Relaxed point defects in Ta3Si (P42/n)

Each is one defect in a periodic cell, named by the atoms that it adds and removes. Nearby atoms may have rearranged, and its site needn't be the most stable one. Unless it was free, the lattice is the bulk crystal's, which may come from another functional.

Li in place of one Si atom (LiSi15Ta48), relaxed in r2SCAN:
64
Lattice="0 0 10.3873 0 -10.1682 -5.1936 10.1682 0 5.1936" pbc="T T T"
Ta 2.768 -9.103 -2.732
Li 0.526 -7.925 -2.435
Ta 5.455 -9.522 -1.218
Si 2.849 -9.702 -0.17
Si 2.212 -5.558 -0.184
Ta 1.03 -7.83 0.136
Ta 4.025 -7.428 0.136
Ta 3.407 -3.564 1.132
Ta 0.369 -4.441 1.217
Ta 1.663 -1.494 1.152
Ta 9.515 -9.781 1.393
Ta 5.724 -5.452 1.375
Ta 6.606 -8.499 1.471
Ta 8.663 -6.761 1.487
Si 5.537 -2.854 2.434
Ta 2.741 -9.108 2.471
Ta 2.352 -6.141 2.464
Ta 7.81 -4.019 2.733
Si 0.458 -7.936 2.759
Si 4.631 -7.308 2.767
Ta 1.524 -3.416 3.728
Ta 3.572 -1.665 3.732
Ta 4.447 -4.715 3.822
Ta 0.654 -0.396 3.826
Ta 5.457 -9.525 3.972
Ta 8.551 -8.626 4.047
Ta 9.791 -5.715 3.968
Ta 6.769 -6.605 4.062
Si 2.861 -9.718 5.025
Si 2.22 -5.541 5.022
Ta 6.142 -2.727 5.065
Ta 9.109 -2.337 5.067
Ta 1.068 -7.839 5.303
Ta 4.021 -7.434 5.33
Si 7.941 -4.618 5.36
Si 7.317 -0.449 5.355
Ta 3.412 -3.57 6.332
Ta 1.67 -1.518 6.326
Ta 0.367 -4.464 6.432
Ta 4.714 -0.641 6.418
Ta 9.532 -9.801 6.573
Ta 5.734 -5.45 6.569
Ta 6.603 -8.495 6.66
Ta 8.649 -6.746 6.658
Ta 2.384 -6.129 7.635
Si 5.542 -2.856 7.629
Si 9.708 -2.233 7.629
Ta 7.815 -4.023 7.929
Ta 7.432 -1.055 7.918
Si 4.641 -7.303 7.966
Ta 1.526 -3.409 8.93
Ta 3.569 -1.67 8.92
Ta 4.442 -4.713 9.019
Ta 0.639 -0.369 9.014
Ta 9.805 -5.72 9.163
Ta 8.507 -8.644 9.261
Ta 6.762 -6.596 9.263
Ta 6.149 -2.733 10.263
Ta 9.107 -2.347 10.259
Si 7.326 -0.441 10.539
Si 7.951 -4.631 10.564
Ta 4.716 -0.637 11.615
Si 9.713 -2.236 12.824
Ta 7.432 -1.055 13.104
